Relaxed structures from a DFT study of Cu on W's site in free-standing monolayer 2H-WS2

They can include metastable forms and reference structures, such as a clean host or a free molecule. Learned potentials proposed many of the starting structures, and made any amorphous part.

A slab (CuS72W35, charge -1), relaxed in HSE06:
108
Lattice="18.9535 0 0 -9.4768 16.4142 0 0 0 19" pbc="T T F"
S 3.197 1.845 7.766
S 6.35 1.828 7.811
S 9.499 1.826 7.841
S 0 1.936 7.791
S -1.592 4.601 7.834
S 1.594 4.605 7.804
S 4.758 4.585 7.811
S 7.918 4.571 7.831
S -0.003 7.314 7.834
S 3.161 7.312 7.828
S 6.331 7.313 7.841
S -1.582 10.029 7.845
S 1.572 10.033 7.846
S -6.289 12.735 7.835
S -3.145 12.755 7.834
S -0.002 12.759 7.846
S -7.803 15.448 7.794
S -4.693 15.491 7.804
S -1.564 15.496 7.828
S 12.659 1.818 7.87
S 15.835 1.753 7.92
S 14.225 4.54 7.865
S 11.072 4.56 7.854
S -3.164 7.3 7.854
S 9.486 7.308 7.854
S 12.638 7.296 7.86
S -4.737 10.025 7.854
S 4.728 10.029 7.857
S 11.045 10.049 7.866
S 7.904 10.054 7.871
S 6.279 12.749 7.913
S 3.139 12.755 7.867
S 9.435 12.835 7.921
S 1.573 15.494 7.857
S 4.704 15.477 7.913
S 7.812 15.453 8.003
W 3.199 0.037 9.322
W 1.631 2.752 9.32
W 6.337 0 9.374
W 9.47 -0.001 9.401
W 4.759 2.747 9.352
W 7.911 2.743 9.384
W 11.067 2.736 9.412
W 14.236 2.725 9.434
W -1.506 2.783 9.378
W -3.16 5.481 9.415
W 0.004 5.491 9.382
W 3.169 5.488 9.374
W 6.331 5.48 9.384
W 9.486 5.477 9.403
W 12.645 5.47 9.417
W -4.736 8.209 9.415
W -1.578 8.212 9.406
W 1.578 8.208 9.397
W 4.734 8.201 9.401
W 7.903 8.216 9.413
W 11.06 8.216 9.417
W -6.31 10.937 9.416
W -3.154 10.942 9.406
W -0.008 10.938 9.407
W 3.139 10.929 9.419
W 6.295 10.913 9.436
W 9.478 10.966 9.435
W -7.821 13.718 9.38
W -4.719 13.671 9.383
W -1.58 13.677 9.397
W 1.558 13.668 9.419
W 3.122 16.409 9.435
W 4.681 13.645 9.461
W 7.798 13.659 9.521
W 6.252 16.336 9.52
Cu 9.159 16.229 9.837
S 0.031 1.836 10.885
S 3.18 1.836 10.894
S 6.322 1.832 10.926
S 1.599 4.553 10.917
S 4.747 4.559 10.926
S 7.9 4.561 10.948
S -7.872 15.524 10.886
S -4.734 15.522 10.918
S 9.472 1.829 10.956
S 12.636 1.83 10.984
S 15.849 1.825 10.981
S -1.562 4.587 10.957
S 11.058 4.562 10.967
S 14.225 4.559 10.979
S -3.154 7.302 10.971
S 0.006 7.294 10.957
S 3.157 7.284 10.953
S 6.32 7.288 10.956
S 9.48 7.295 10.968
S 12.639 7.297 10.973
S -4.729 10.032 10.972
S -1.582 10.029 10.968
S 1.562 10.015 10.968
S 4.711 9.997 10.979
S 7.903 10.028 10.985
S 11.061 10.04 10.98
S 3.101 12.733 10.998
S 6.228 12.681 11.027
S -6.285 12.768 10.959
S -3.156 12.772 10.957
S -0.022 12.759 10.968
S 9.504 12.811 10.983
S -1.59 15.506 10.952
S 1.536 15.496 10.978
S 4.619 15.468 11.027
S 7.581 15.32 11.234

A slab (CuS72W35, charge -1, net moment 2 μB), relaxed in HSE06:
108
Lattice="18.9535 0 0 -9.4768 16.4142 0 0 0 19" pbc="T T F"
S 6.32 1.822 7.942
S 4.734 4.557 7.948
S 7.896 4.559 7.948
S 3.159 7.301 7.949
S 6.317 7.294 7.947
S 9.475 7.293 7.948
S -4.724 10.018 7.942
S -1.57 10.027 7.947
S 1.581 10.03 7.949
S 4.733 10.027 7.948
S 7.894 10.031 7.945
S 11.059 10.026 7.94
S -6.27 12.726 7.922
S -3.13 12.749 7.935
S 0.009 12.76 7.947
S 6.287 12.755 7.949
S 9.472 12.78 7.947
S -7.775 15.432 7.885
S -4.677 15.48 7.921
S -1.56 15.495 7.942
S 3.132 1.818 7.958
S 9.479 1.824 7.952
S 12.636 1.825 7.965
S 15.802 1.821 7.999
S -0.007 1.875 8.007
S -1.588 4.594 7.962
S 1.573 4.594 7.951
S 11.056 4.558 7.956
S 14.213 4.558 7.966
S -3.159 7.3 7.954
S -0.001 7.308 7.954
S 12.636 7.292 7.951
S 3.149 12.76 7.954
S 1.576 15.499 7.954
S 4.707 15.492 7.96
S 7.868 15.494 8.019
W 4.736 2.727 9.5
W 7.894 2.734 9.505
W 11.051 2.736 9.515
W 14.207 2.739 9.531
W -1.594 2.815 9.546
W 1.587 2.802 9.525
W -3.167 5.491 9.522
W -0.003 5.5 9.522
W 3.16 5.484 9.509
W 6.315 5.47 9.504
W 9.473 5.472 9.507
W 12.631 5.475 9.515
W -4.738 8.208 9.509
W -1.579 8.216 9.513
W 1.582 8.215 9.511
W 4.739 8.207 9.506
W 7.896 8.207 9.504
W 11.055 8.208 9.504
W -6.301 10.926 9.496
W -3.147 10.936 9.503
W 0.004 10.94 9.509
W 3.155 10.937 9.51
W 6.308 10.934 9.507
W 9.481 10.945 9.496
W 7.855 13.635 9.518
W -7.841 13.659 9.46
W -4.704 13.659 9.486
W -1.567 13.67 9.503
W 1.574 13.673 9.513
W 4.715 13.668 9.52
W -6.27 16.361 9.467
W -3.134 16.406 9.497
W 0.001 16.411 9.509
W 3.14 16.41 9.522
W 6.247 16.384 9.545
Cu 18.604 0.221 9.606
S 3.147 1.791 11.036
S -6.29 12.752 11.043
S 9.502 12.786 11.034
S -7.858 15.483 10.982
S -4.705 15.481 11.048
S 6.315 1.817 11.058
S 9.468 1.823 11.068
S 12.622 1.825 11.081
S 15.789 1.828 11.084
S -0.002 1.942 11.115
S -1.59 4.619 11.098
S 1.587 4.604 11.086
S 4.738 4.551 11.061
S 7.892 4.558 11.062
S 11.048 4.563 11.07
S 14.206 4.57 11.08
S -3.163 7.313 11.075
S 0.002 7.319 11.076
S 3.164 7.303 11.068
S 6.319 7.293 11.063
S 9.474 7.298 11.062
S 12.63 7.302 11.067
S -4.731 10.03 11.064
S -1.576 10.035 11.069
S 1.58 10.032 11.071
S 4.735 10.023 11.067
S 7.903 10.033 11.059
S 11.059 10.034 11.057
S 6.29 12.74 11.082
S -3.144 12.757 11.06
S -0.001 12.761 11.069
S 3.143 12.753 11.075
S -1.573 15.494 11.064
S 1.564 15.496 11.075
S 4.685 15.481 11.098
S 7.815 15.456 11.102

A slab (CuS72W35, charge -2, net moment 1 μB), relaxed in r2SCAN+rVV10:
108
Lattice="19.0199 0 0 -9.5099 16.4717 0 0 0 19" pbc="T T F"
S 6.347 1.832 7.939
S 9.515 1.83 7.938
S 12.684 1.827 7.937
S -1.583 4.619 7.924
S 1.595 4.624 7.928
S 4.76 4.58 7.939
S 7.93 4.577 7.939
S 11.101 4.575 7.939
S 14.272 4.571 7.939
S -3.169 7.331 7.935
S 0.001 7.342 7.935
S 3.173 7.335 7.935
S 6.343 7.324 7.938
S 9.514 7.323 7.939
S 12.684 7.321 7.938
S -4.748 10.063 7.935
S -1.583 10.069 7.934
S 1.58 10.069 7.934
S 4.745 10.062 7.933
S 7.924 10.066 7.938
S 11.097 10.068 7.939
S -6.312 12.795 7.928
S -3.156 12.803 7.935
S -0.002 12.806 7.933
S 3.151 12.8 7.932
S 6.31 12.787 7.934
S 9.503 12.823 7.947
S -4.714 15.542 7.928
S 1.575 15.549 7.934
S 4.714 15.536 7.931
S 7.856 15.518 7.95
S -1.574 15.552 7.935
S 3.17 1.83 7.954
S 15.871 1.809 7.955
S 0.002 1.909 7.954
S -7.871 15.524 7.959
Cu 0.453 0.27 9.506
W 4.763 2.749 9.501
W 7.932 2.745 9.5
W 11.101 2.743 9.499
W 14.272 2.736 9.499
W -1.599 2.819 9.5
W 1.6 2.828 9.502
W -3.166 5.507 9.499
W 0.004 5.523 9.5
W 3.177 5.514 9.501
W 6.344 5.495 9.5
W 9.516 5.492 9.5
W 12.687 5.49 9.499
W -4.751 8.239 9.499
W -1.585 8.247 9.5
W 1.585 8.248 9.5
W 4.754 8.24 9.5
W 7.927 8.238 9.5
W 11.1 8.237 9.499
W -6.325 10.977 9.5
W -3.163 10.977 9.5
W -0.002 10.981 9.5
W 3.16 10.977 9.499
W 6.322 10.968 9.499
W 9.507 10.985 9.499
W -7.89 13.675 9.501
W -4.731 13.716 9.501
W -1.577 13.721 9.5
W 1.575 13.718 9.499
W 4.724 13.709 9.498
W 7.886 13.708 9.497
W -6.269 16.441 9.502
W 6.305 16.419 9.497
W -3.15 16.466 9.501
W 0.002 16.468 9.5
W 3.149 16.462 9.499
S 15.87 1.807 11.042
S -7.867 15.521 11.048
S 7.862 15.521 11.039
S 3.171 1.831 11.05
S 6.348 1.832 11.062
S 9.516 1.83 11.061
S 12.685 1.826 11.061
S 0.002 1.914 11.053
S -1.584 4.62 11.076
S 1.595 4.626 11.074
S 4.761 4.581 11.062
S 7.931 4.577 11.061
S 11.101 4.575 11.06
S 14.272 4.571 11.059
S -3.17 7.331 11.064
S 0.001 7.343 11.065
S 3.173 7.335 11.065
S 6.343 7.324 11.061
S 9.514 7.323 11.06
S 12.684 7.321 11.061
S -4.748 10.063 11.064
S -1.583 10.069 11.066
S 1.58 10.069 11.065
S 4.745 10.063 11.065
S 7.923 10.067 11.061
S 11.097 10.068 11.06
S -6.312 12.794 11.073
S -3.155 12.802 11.065
S -0.001 12.806 11.066
S 3.152 12.8 11.066
S 6.311 12.789 11.062
S 9.501 12.823 11.051
S -4.712 15.541 11.074
S 1.576 15.549 11.064
S 4.716 15.537 11.065
S -1.574 15.552 11.065

A slab (CuS72W35, charge -2, net moment 3 μB), relaxed in r2SCAN+rVV10:
108
Lattice="19.0199 0 0 -9.5099 16.4717 0 0 0 19" pbc="T T F"
S -7.802 15.489 7.81
S 6.355 1.833 7.921
S 9.523 1.831 7.944
S 3.171 1.857 7.91
S 1.575 4.594 7.945
S 4.755 4.589 7.931
S 7.931 4.58 7.935
S 3.165 7.326 7.937
S 6.34 7.327 7.934
S 9.512 7.323 7.938
S 12.685 7.315 7.945
S -4.741 10.051 7.929
S -1.577 10.057 7.936
S 1.582 10.063 7.94
S 4.743 10.064 7.94
S 7.918 10.074 7.936
S 11.095 10.066 7.926
S -6.295 12.772 7.887
S -3.143 12.795 7.914
S 0.007 12.803 7.937
S 9.483 12.84 7.938
S -4.703 15.546 7.886
S -1.566 15.551 7.925
S 12.694 1.828 7.974
S 15.874 1.812 8.034
S -1.583 4.577 7.975
S 11.104 4.573 7.952
S 14.274 4.562 7.974
S -3.166 7.314 7.953
S -0.002 7.321 7.952
S 3.157 12.807 7.953
S 6.298 12.804 7.95
S 4.735 15.548 7.979
S 1.585 15.553 7.952
S 0.012 1.787 8.087
S 7.916 15.552 8.076
W 3.206 0.005 9.413
W -7.867 13.732 9.415
W 4.763 2.745 9.479
W 7.929 2.747 9.493
W 11.095 2.745 9.518
W 1.639 2.792 9.521
W -3.168 5.503 9.532
W 0 5.506 9.529
W 3.166 5.504 9.502
W 6.342 5.496 9.494
W 9.511 5.494 9.502
W 12.682 5.494 9.518
W -4.751 8.238 9.505
W -1.584 8.242 9.511
W 1.585 8.24 9.507
W 4.751 8.235 9.499
W 7.924 8.242 9.496
W 11.097 8.242 9.497
W -6.324 10.975 9.481
W -3.161 10.978 9.491
W -0.002 10.977 9.503
W 3.158 10.973 9.509
W 6.322 10.974 9.506
W 9.514 10.993 9.487
W -4.733 13.715 9.457
W -1.579 13.721 9.49
W 1.572 13.719 9.512
W 4.723 13.71 9.535
W 7.86 13.669 9.54
W -3.153 16.461 9.477
W -0.004 16.467 9.504
W 3.147 16.462 9.533
W 14.265 2.744 9.553
W -1.579 2.809 9.587
W 6.263 16.433 9.593
Cu 18.598 0.205 9.73
S -7.988 15.6 10.877
S 3.194 1.799 11.03
S 6.341 1.824 11.044
S 11.099 10.08 11.049
S -6.326 12.823 11.02
S -3.171 12.813 11.045
S 9.549 12.845 11.024
S -4.761 15.552 11.013
S 9.499 1.829 11.066
S 12.662 1.829 11.096
S 15.845 1.833 11.126
S -1.587 4.636 11.12
S 1.603 4.603 11.091
S 4.761 4.571 11.051
S 7.922 4.577 11.057
S 11.088 4.582 11.073
S 14.259 4.59 11.095
S -3.173 7.341 11.079
S 0.004 7.34 11.079
S 3.174 7.325 11.066
S 6.342 7.323 11.058
S 9.51 7.329 11.058
S 12.676 7.334 11.068
S -4.751 10.075 11.057
S -1.588 10.073 11.067
S 1.577 10.063 11.071
S 4.745 10.053 11.068
S 7.934 10.074 11.056
S -0.014 12.805 11.067
S 3.139 12.79 11.084
S 6.294 12.767 11.104
S -1.594 15.55 11.056
S 1.555 15.547 11.081
S 4.679 15.524 11.126
S 0.016 1.946 11.164
S 7.778 15.463 11.19

A slab (CuS72W35, charge -2, net moment 1 μB), relaxed in r2SCAN+rVV10:
108
Lattice="19.0199 0 0 -9.5099 16.4717 0 0 0 19" pbc="T T F"
S 3.159 1.837 7.935
S 6.346 1.83 7.934
S 9.515 1.83 7.948
S 1.578 4.604 7.945
S 4.752 4.58 7.94
S 7.925 4.577 7.942
S 3.167 7.327 7.941
S 6.338 7.323 7.941
S 9.509 7.322 7.943
S 12.682 7.317 7.948
S -4.74 10.053 7.935
S -1.577 10.061 7.94
S 1.583 10.065 7.943
S 4.745 10.063 7.942
S 7.92 10.071 7.94
S 11.096 10.064 7.934
S -6.295 12.772 7.908
S -3.143 12.795 7.925
S 0.006 12.804 7.941
S 6.302 12.799 7.944
S 9.498 12.833 7.944
S -7.812 15.491 7.864
S -4.702 15.54 7.909
S -1.568 15.549 7.934
S 0.003 1.843 8.04
S 12.685 1.83 7.966
S 15.864 1.82 8.008
S -1.589 4.598 7.963
S 11.098 4.574 7.953
S 14.267 4.569 7.966
S -3.168 7.322 7.951
S -0.001 7.33 7.951
S 3.156 12.805 7.951
S 4.726 15.546 7.963
S 7.899 15.541 8.039
S 1.581 15.552 7.951
W -7.867 13.721 9.448
W -6.304 16.448 9.449
W 4.755 2.74 9.493
W 7.924 2.745 9.502
W 11.092 2.745 9.517
W 14.261 2.746 9.538
W 1.618 2.804 9.524
W -3.173 5.508 9.526
W -0.002 5.515 9.524
W 3.167 5.505 9.507
W 6.338 5.493 9.501
W 9.508 5.493 9.506
W 12.679 5.494 9.517
W -4.752 8.238 9.508
W -1.584 8.244 9.513
W 1.585 8.243 9.51
W 4.751 8.236 9.504
W 7.923 8.24 9.502
W 11.095 8.239 9.502
W -6.322 10.969 9.492
W -3.159 10.976 9.5
W 0.001 10.978 9.507
W 3.16 10.974 9.51
W 6.323 10.974 9.507
W 9.514 10.989 9.494
W -4.726 13.709 9.478
W -1.576 13.719 9.5
W 1.575 13.719 9.513
W 4.726 13.712 9.526
W 7.869 13.67 9.527
W -3.15 16.461 9.491
W -0.002 16.467 9.508
W 3.148 16.464 9.526
Cu 18.575 0.246 9.642
W -1.588 2.819 9.56
W 6.265 16.437 9.561
S -7.93 15.559 10.942
S 3.175 1.799 11.04
S -6.318 12.805 11.04
S 9.54 12.838 11.034
S -4.742 15.543 11.038
S 6.338 1.824 11.057
S 9.501 1.829 11.071
S 12.666 1.83 11.089
S 15.845 1.832 11.102
S 0.01 1.942 11.128
S -1.592 4.634 11.109
S 1.597 4.614 11.092
S 4.755 4.57 11.06
S 7.92 4.576 11.064
S 11.088 4.58 11.074
S 14.258 4.586 11.089
S -3.173 7.339 11.08
S 0.002 7.343 11.08
S 3.173 7.327 11.071
S 6.34 7.322 11.064
S 9.508 7.326 11.064
S 12.676 7.33 11.071
S -4.748 10.069 11.065
S -1.584 10.071 11.072
S 1.581 10.065 11.075
S 4.747 10.056 11.071
S 7.931 10.072 11.061
S 11.097 10.074 11.057
S -3.162 12.806 11.059
S -0.007 12.805 11.072
S 3.146 12.794 11.081
S 6.301 12.776 11.096
S -1.586 15.548 11.066
S 1.563 15.548 11.081
S 4.693 15.53 11.11
S 7.815 15.486 11.136

A slab (CuS72W35, charge -2, net moment 1 μB), relaxed in r2SCAN+rVV10:
108
Lattice="19.0199 0 0 -9.5099 16.4717 0 0 0 19" pbc="T T F"
S 6.365 1.832 7.807
S 9.536 1.829 7.84
S 3.186 1.853 7.771
S 0.012 1.957 7.817
S -1.594 4.616 7.847
S 1.595 4.641 7.801
S 4.768 4.598 7.806
S 7.944 4.581 7.827
S -0.005 7.348 7.833
S 3.17 7.347 7.821
S 6.349 7.333 7.832
S 9.52 7.324 7.846
S -4.753 10.061 7.845
S -1.588 10.071 7.84
S 1.577 10.077 7.839
S 4.743 10.069 7.845
S -6.321 12.782 7.819
S -3.16 12.803 7.827
S -0.001 12.811 7.841
S -7.849 15.499 7.76
S -4.723 15.548 7.794
S -1.572 15.552 7.825
S 12.717 1.82 7.878
S 15.914 1.76 7.945
S 14.285 4.546 7.874
S 11.117 4.568 7.854
S -3.172 7.327 7.853
S 12.688 7.312 7.855
S 7.924 10.075 7.856
S 11.09 10.069 7.852
S 3.157 12.808 7.864
S 6.306 12.8 7.892
S 9.467 12.839 7.887
S 4.75 15.538 7.917
S 1.589 15.551 7.857
S 7.931 15.539 8.061
W 3.183 0.025 9.307
W 1.635 2.807 9.342
W 7.936 2.747 9.384
W 11.11 2.74 9.418
W -1.504 2.807 9.416
W 4.766 2.753 9.352
W -3.168 5.509 9.425
W 0.007 5.527 9.393
W 3.178 5.521 9.375
W 6.349 5.495 9.381
W 9.52 5.489 9.402
W 12.694 5.484 9.422
W -4.752 8.24 9.415
W 1.584 8.248 9.396
W 4.751 8.236 9.395
W 7.928 8.236 9.405
W 11.101 8.235 9.412
W -1.584 8.25 9.408
W -6.332 10.978 9.407
W -3.168 10.984 9.403
W -0.009 10.984 9.406
W 3.153 10.973 9.415
W 6.314 10.956 9.426
W 9.51 10.984 9.422
W -7.891 13.735 9.354
W -4.747 13.723 9.373
W -1.588 13.727 9.396
W 1.567 13.718 9.42
W -3.162 16.47 9.373
W -0.005 16.469 9.403
W 3.146 16.463 9.443
W 14.295 2.728 9.453
W 4.712 13.695 9.463
W 7.849 13.657 9.513
W 6.309 16.38 9.54
Cu 9.131 16.452 9.884
S 3.182 1.831 10.894
S 6.336 1.835 10.929
S 0.051 1.929 10.95
S 1.611 4.606 10.94
S 4.76 4.574 10.929
S 7.924 4.573 10.95
S -6.331 12.826 10.946
S -7.976 15.6 10.852
S -4.778 15.575 10.912
S 9.504 1.831 10.962
S 12.684 1.83 10.999
S 15.912 1.829 11.01
S -1.567 4.63 10.979
S 11.098 4.574 10.974
S 14.279 4.575 10.994
S -3.165 7.34 10.98
S 0.007 7.34 10.966
S 3.17 7.324 10.955
S 6.34 7.312 10.954
S 9.512 7.316 10.967
S 12.684 7.321 10.977
S 4.731 10.037 10.977
S -4.751 10.075 10.973
S -1.59 10.075 10.972
S 1.569 10.061 10.971
S 7.926 10.054 10.979
S 11.101 10.066 10.975
S 6.262 12.724 11.038
S -3.177 12.822 10.956
S -0.023 12.809 10.972
S 3.12 12.781 11
S 9.549 12.822 10.977
S 1.547 15.549 10.985
S 4.656 15.518 11.041
S -1.603 15.56 10.955
S 7.664 15.365 11.24

A slab (CuS72W35, charge -2, net moment 3 μB), relaxed in HSE06:
108
Lattice="18.9535 0 0 -9.4768 16.4142 0 0 0 19" pbc="T T F"
S 3.178 1.841 7.928
S 6.333 1.827 7.936
S 9.484 1.826 7.944
S -1.579 4.581 7.948
S 1.58 4.574 7.94
S 4.743 4.573 7.94
S 7.903 4.566 7.941
S 11.061 4.562 7.949
S -3.156 7.296 7.947
S 0.001 7.299 7.947
S 3.156 7.299 7.939
S 6.32 7.303 7.94
S 9.479 7.302 7.943
S 12.638 7.296 7.945
S -4.726 10.023 7.938
S -1.575 10.026 7.939
S 1.573 10.027 7.941
S 4.725 10.024 7.941
S 7.896 10.043 7.942
S 11.056 10.039 7.938
S -6.275 12.739 7.917
S 6.266 12.745 7.935
S -3.139 12.757 7.931
S -0.001 12.759 7.939
S 3.136 12.755 7.945
S -7.807 15.455 7.894
S -4.703 15.499 7.922
S -1.569 15.498 7.934
S 1.567 15.497 7.946
S 4.693 15.484 7.949
S 0.008 1.824 8.013
S 12.64 1.823 7.957
S 15.811 1.812 7.992
S 14.219 4.556 7.957
S 9.471 12.808 7.961
S 7.83 15.468 7.995
W 3.201 0.024 9.464
W 4.752 2.742 9.491
W 7.905 2.74 9.497
W 11.057 2.737 9.507
W 14.214 2.736 9.52
W -1.569 2.803 9.531
W 1.641 2.77 9.508
W -3.157 5.484 9.512
W 0.001 5.486 9.511
W 3.156 5.485 9.5
W 6.323 5.48 9.497
W 9.479 5.478 9.5
W 12.638 5.476 9.507
W -4.734 8.209 9.502
W -1.577 8.212 9.504
W 1.58 8.21 9.502
W 4.734 8.206 9.499
W 7.898 8.217 9.498
W 11.059 8.215 9.498
W -6.301 10.936 9.492
W -3.149 10.939 9.496
W -0.003 10.938 9.501
W 3.145 10.933 9.503
W 6.297 10.934 9.502
W 9.481 10.958 9.494
W 7.814 13.624 9.517
W -7.822 13.69 9.465
W -4.715 13.667 9.482
W -1.573 13.674 9.496
W 1.564 13.671 9.504
W 4.7 13.66 9.513
W -3.14 16.406 9.49
W -0.005 16.412 9.501
W 3.132 16.405 9.513
W 6.227 16.375 9.535
Cu 18.563 0.177 9.59
S 3.189 1.816 11.047
S 6.328 1.823 11.049
S -6.288 12.759 11.045
S 9.499 12.809 11.024
S -7.883 15.498 10.978
S -4.726 15.501 11.037
S 9.474 1.825 11.059
S 12.628 1.824 11.07
S 15.801 1.82 11.068
S 0.014 1.885 11.079
S -1.579 4.603 11.087
S 1.592 4.579 11.072
S 4.745 4.566 11.051
S 7.899 4.565 11.055
S 11.055 4.565 11.06
S 14.213 4.566 11.069
S -3.159 7.307 11.065
S 0.003 7.307 11.064
S 3.159 7.298 11.06
S 6.321 7.301 11.055
S 9.478 7.305 11.054
S 12.635 7.304 11.059
S -4.73 10.032 11.056
S -1.579 10.032 11.061
S 1.571 10.027 11.063
S 4.725 10.019 11.06
S 7.902 10.042 11.053
S 11.058 10.044 11.051
S 3.128 12.749 11.068
S 6.264 12.729 11.085
S -3.15 12.764 11.053
S -0.009 12.759 11.061
S 7.777 15.433 11.106
S -1.58 15.497 11.057
S 1.556 15.495 11.066
S 4.671 15.475 11.091

A slab (CuS72W35, charge -2, net moment 1 μB), relaxed in HSE06:
108
Lattice="18.9535 0 0 -9.4768 16.4142 0 0 0 19" pbc="T T F"
S 6.323 1.824 7.944
S 9.481 1.822 7.943
S 12.64 1.82 7.942
S -1.579 4.611 7.928
S 1.589 4.616 7.931
S 4.742 4.563 7.944
S 7.901 4.559 7.944
S 11.062 4.557 7.944
S 14.222 4.555 7.944
S -3.16 7.308 7.94
S 0.001 7.321 7.939
S 3.162 7.311 7.939
S 6.32 7.296 7.943
S 9.48 7.294 7.943
S 12.639 7.293 7.942
S -4.732 10.028 7.939
S -1.578 10.035 7.938
S 1.575 10.035 7.938
S 4.729 10.026 7.938
S 7.894 10.026 7.943
S 11.059 10.029 7.944
S -6.294 12.748 7.933
S 6.291 12.741 7.939
S -3.146 12.758 7.94
S -0.002 12.762 7.938
S 3.141 12.755 7.937
S 9.469 12.766 7.948
S -4.697 15.485 7.931
S -1.57 15.497 7.94
S 1.569 15.494 7.939
S 4.695 15.48 7.935
S 3.154 1.82 7.962
S 15.818 1.799 7.963
S 0.005 1.918 7.955
S -7.844 15.47 7.963
S 7.823 15.46 7.953
Cu 0.395 0.244 9.504
W 4.744 2.738 9.501
W 7.903 2.734 9.5
W 11.061 2.733 9.499
W 14.222 2.726 9.499
W -1.591 2.82 9.5
W 1.593 2.828 9.501
W -3.157 5.492 9.5
W 0.004 5.509 9.5
W 3.166 5.498 9.5
W 6.321 5.473 9.5
W 9.481 5.47 9.5
W 12.642 5.469 9.499
W -4.736 8.21 9.5
W -1.58 8.22 9.5
W 1.58 8.221 9.5
W 4.738 8.211 9.5
W 7.899 8.204 9.5
W 11.06 8.204 9.5
W -6.303 10.936 9.5
W -3.153 10.939 9.5
W -0.002 10.944 9.5
W 3.149 10.938 9.499
W 6.299 10.928 9.499
W 9.474 10.94 9.499
W 7.867 13.647 9.498
W 11.08 13.621 9.5
W -4.716 13.667 9.5
W -1.573 13.673 9.5
W 1.57 13.67 9.499
W 4.708 13.66 9.499
W -6.248 16.376 9.501
W -3.14 16.408 9.5
W 0.001 16.41 9.5
W 3.138 16.404 9.499
W 6.28 16.352 9.498
S 3.154 1.821 11.041
S 15.817 1.798 11.035
S 0.004 1.921 11.05
S -7.841 15.468 11.041
S 7.826 15.463 11.039
S 6.323 1.824 11.057
S 9.481 1.822 11.057
S 12.64 1.819 11.056
S -1.58 4.611 11.072
S 1.59 4.617 11.071
S 4.742 4.563 11.057
S 7.902 4.559 11.056
S 11.062 4.557 11.056
S 14.222 4.554 11.055
S -3.16 7.308 11.06
S 0.001 7.321 11.061
S 3.162 7.312 11.061
S 6.32 7.296 11.057
S 9.48 7.294 11.056
S 12.639 7.293 11.057
S -4.732 10.028 11.06
S -1.578 10.035 11.061
S 1.575 10.036 11.061
S 4.729 10.027 11.061
S 7.894 10.027 11.056
S 11.059 10.029 11.055
S -6.294 12.748 11.066
S 6.291 12.742 11.058
S -3.146 12.758 11.06
S -0.002 12.762 11.061
S 3.142 12.755 11.062
S 9.468 12.766 11.05
S -4.696 15.484 11.07
S -1.569 15.497 11.06
S 1.569 15.494 11.06
S 4.697 15.48 11.062

A slab (CuS72W35, charge -2, net moment 1 μB), relaxed in HSE06:
108
Lattice="18.9535 0 0 -9.4768 16.4142 0 0 0 19" pbc="T T F"
S 6.324 1.822 7.946
S 9.476 1.824 7.944
S 12.631 1.824 7.943
S -1.584 4.604 7.93
S 1.586 4.588 7.934
S 4.741 4.562 7.946
S 7.898 4.562 7.945
S 11.055 4.562 7.944
S 14.213 4.563 7.943
S -3.158 7.306 7.941
S 0.002 7.309 7.94
S 3.16 7.301 7.94
S 6.32 7.298 7.944
S 9.477 7.3 7.945
S 12.636 7.299 7.944
S -4.725 10.025 7.942
S -1.574 10.03 7.94
S 1.576 10.029 7.939
S 4.729 10.022 7.941
S 7.9 10.039 7.945
S 11.059 10.037 7.945
S -6.275 12.74 7.94
S 6.272 12.738 7.927
S -3.139 12.757 7.941
S -0.002 12.759 7.94
S 3.136 12.753 7.939
S -4.704 15.49 7.945
S -1.571 15.495 7.941
S 1.563 15.496 7.94
S 4.684 15.481 7.929
S 7.812 15.455 7.95
S 3.166 1.816 7.95
S 15.8 1.821 7.958
S 0.005 1.887 7.959
S 9.489 12.8 7.968
S -7.826 15.458 7.961
Cu 18.544 0.219 9.495
W 4.744 2.735 9.502
W 7.9 2.738 9.502
W 11.054 2.737 9.5
W 14.211 2.739 9.499
W -1.58 2.813 9.498
W 1.619 2.783 9.5
W -3.161 5.49 9.5
W 0 5.495 9.5
W 3.159 5.486 9.501
W 6.32 5.476 9.501
W 9.477 5.475 9.501
W 12.635 5.476 9.5
W -4.734 8.208 9.502
W -1.577 8.214 9.501
W 1.581 8.213 9.5
W 4.736 8.206 9.501
W 7.897 8.213 9.501
W 11.058 8.212 9.502
W -6.297 10.928 9.503
W -3.145 10.937 9.503
W 0.001 10.939 9.501
W 3.148 10.934 9.5
W 6.3 10.933 9.5
W 9.482 10.953 9.502
W 7.826 13.626 9.5
W -7.82 13.676 9.504
W -4.706 13.66 9.504
W -1.57 13.672 9.503
W 1.567 13.671 9.501
W 4.704 13.661 9.5
W -6.275 16.406 9.504
W -3.136 16.405 9.503
W -0.003 16.411 9.502
W 3.133 16.406 9.5
W 6.232 16.38 9.498
S 15.801 1.82 11.038
S 0.003 1.883 11.036
S 9.487 12.8 11.036
S -7.822 15.456 11.049
S 7.814 15.457 11.045
S 3.165 1.818 11.054
S 6.324 1.823 11.059
S 9.477 1.824 11.058
S 12.632 1.824 11.056
S -1.584 4.602 11.068
S 1.585 4.588 11.066
S 4.741 4.563 11.057
S 7.898 4.563 11.058
S 11.056 4.562 11.057
S 14.214 4.562 11.056
S -3.158 7.304 11.061
S 0.003 7.309 11.061
S 3.16 7.301 11.061
S 6.319 7.299 11.058
S 9.477 7.3 11.057
S 12.636 7.298 11.058
S -4.725 10.024 11.063
S -1.573 10.029 11.063
S 1.576 10.028 11.062
S 4.729 10.023 11.06
S 7.899 10.039 11.057
S 11.058 10.036 11.059
S -6.275 12.739 11.067
S 6.272 12.739 11.073
S -3.138 12.756 11.066
S 0 12.759 11.063
S 3.137 12.753 11.062
S -4.703 15.491 11.062
S -1.57 15.496 11.064
S 1.565 15.496 11.061
S 4.686 15.482 11.069
